Relaxed structures from a DFT study of Sn on Si's site next to a vacancy of O in SiO2 (P3221)

They can include metastable forms, forms that only their symmetry keeps from distorting, and reference structures, such as a clean host or a free molecule. Many lattices were held, and may come from another functional. Learned potentials proposed many of the starting structures, and made any amorphous part.

A supercell with the defect (95 O, 47 Si and 1 Sn atoms, charge -1, net moment 1 μB), relaxed in HSE06:
143
Lattice="-12.2981 4.2602 0 -2.4596 -12.7805 0 7.3788 4.2602 10.8321" pbc="T T T"
Si -6.054 -10.523 0.005
Si -10.98 -2.027 0.012
Si -6.081 -2.009 0.009
Si -8.445 -6.315 0.057
O -11.542 -6.245 0.418
O -2.119 -6.083 0.55
O -6.933 -6.057 0.574
O -11.998 2.507 0.639
O -7.107 2.542 0.63
O -4.62 -10.28 0.672
O -9.53 -1.753 0.654
O -4.631 -1.755 0.656
O -9.541 1.746 1.141
O -4.646 1.772 1.129
O -4.53 -6.764 1.223
O -11.981 -2.481 1.194
O -7.083 -2.515 1.167
O -2.162 -2.466 1.152
O -2.122 -10.932 1.273
O -9.246 -6.834 1.359
Si -3.584 -10.754 1.836
Si -10.819 -6.631 1.758
Si -6.009 -6.524 1.813
Si -1.169 -6.518 1.778
Si -8.534 -2.259 1.818
Si -3.612 -2.243 1.808
Si -10.985 2.019 1.791
Si -6.093 2.038 1.778
O -11.514 0.639 2.437
O -6.614 0.66 2.431
O -11.389 -7.97 2.474
O -6.542 -7.884 2.487
O -1.708 -7.865 2.473
O -9.071 -3.625 2.469
O -4.111 -3.63 2.453
O -1.698 0.65 2.475
O -10.894 -5.48 2.911
O -1.152 -5.341 2.883
O -5.986 3.146 2.944
O -3.634 -9.617 3.008
O -5.988 -5.378 2.951
O -8.444 -1.131 2.963
O -3.55 -1.133 2.973
O 1.4 -1.127 2.95
Si -7.51 -8.512 3.617
Si -2.647 -8.511 3.622
Si -10.032 -4.309 3.573
Si -0.181 -4.251 3.562
Si -5.054 -4.244 3.609
Si -7.515 0.017 3.602
Si -2.62 0.013 3.62
Si -9.946 4.267 3.588
O -11.066 -3.221 4.172
O -5.987 -3.099 4.245
O -1.088 -3.106 4.234
O 1.416 1.15 4.229
O -8.447 -7.383 4.275
O -3.552 -7.359 4.286
O -8.464 1.134 4.264
O -3.581 1.119 4.283
O 0.722 -4.948 4.699
O -6.552 -0.598 4.742
O -1.698 -9.148 4.765
O -9.098 -4.886 4.763
O -4.134 -4.863 4.779
O -1.686 -0.615 4.778
O -9.077 3.631 4.795
O -4.148 3.619 4.789
Si 1.229 -6.344 5.316
Si -8.553 -6.253 5.417
Si -3.635 -6.243 5.441
Si -6.072 -1.984 5.412
Si -1.164 -2 5.406
Si -3.649 2.235 5.443
Si -8.551 2.252 5.424
Si 1.291 2.251 5.396
O -9.569 -1.912 5.85
O 0.291 -1.759 6.048
O -7.109 -5.993 6.073
O -2.183 -6.008 6.094
O -4.633 -1.769 6.096
O -2.201 2.449 6.109
O -7.102 2.5 6.073
O 2.728 2.503 6.078
O 0.274 -6.784 6.539
O -7.124 -2.467 6.527
O 0.274 1.736 6.543
O -4.655 -6.748 6.578
O -2.164 -2.516 6.554
O 2.738 -2.517 6.573
O -4.66 1.738 6.595
O -7.104 6.022 6.57
Si -8.612 -2.258 7.1
Si -6.102 -6.488 7.239
Si -1.16 -6.53 7.225
Si -3.61 -2.295 7.235
Si 1.288 -2.257 7.214
Si -6.116 1.978 7.241
Si -1.158 1.972 7.242
Si 3.746 2.008 7.224
O 3.216 -7.878 7.825
O -1.668 -7.914 7.869
O -4.085 -3.694 7.853
O 0.749 -3.626 7.857
O -6.657 0.609 7.879
O -1.623 0.601 7.943
O 3.245 0.628 7.885
O -4.161 4.896 7.864
O 3.573 -5.267 8.104
O -6.023 -5.38 8.387
O -1.053 -5.432 8.396
O -3.495 -1.161 8.379
O 1.367 -1.129 8.363
O -6.022 3.113 8.384
O -1.076 3.118 8.376
O 3.826 3.134 8.375
Si 2.321 -8.51 9.004
Si -0.136 -4.275 9.036
Si -5.126 -4.175 9.025
Si -7.662 -0.111 8.963
Si 2.311 -0.014 9.034
Si -5.071 4.242 9.023
Si -0.151 4.261 9.03
Si -2.559 -0.063 9.086
O -6.057 -2.987 9.475
O 1.392 -7.387 9.682
O -1.079 -3.165 9.714
O 3.757 -3.177 9.662
O -3.509 1.07 9.732
O 1.383 1.126 9.689
O -6 5.364 9.703
O -1.073 5.414 9.662
O -4.116 3.59 10.149
O 5.725 3.625 10.136
O -4.21 -4.871 10.181
O 0.829 -4.882 10.173
O -1.619 -0.684 10.241
O 3.241 -0.66 10.181
O 0.773 3.626 10.192
Sn -6.026 -1.366 10.7
Si 3.771 -2.05 10.807
Si 6.233 2.265 10.82
Si -1.185 6.554 10.807
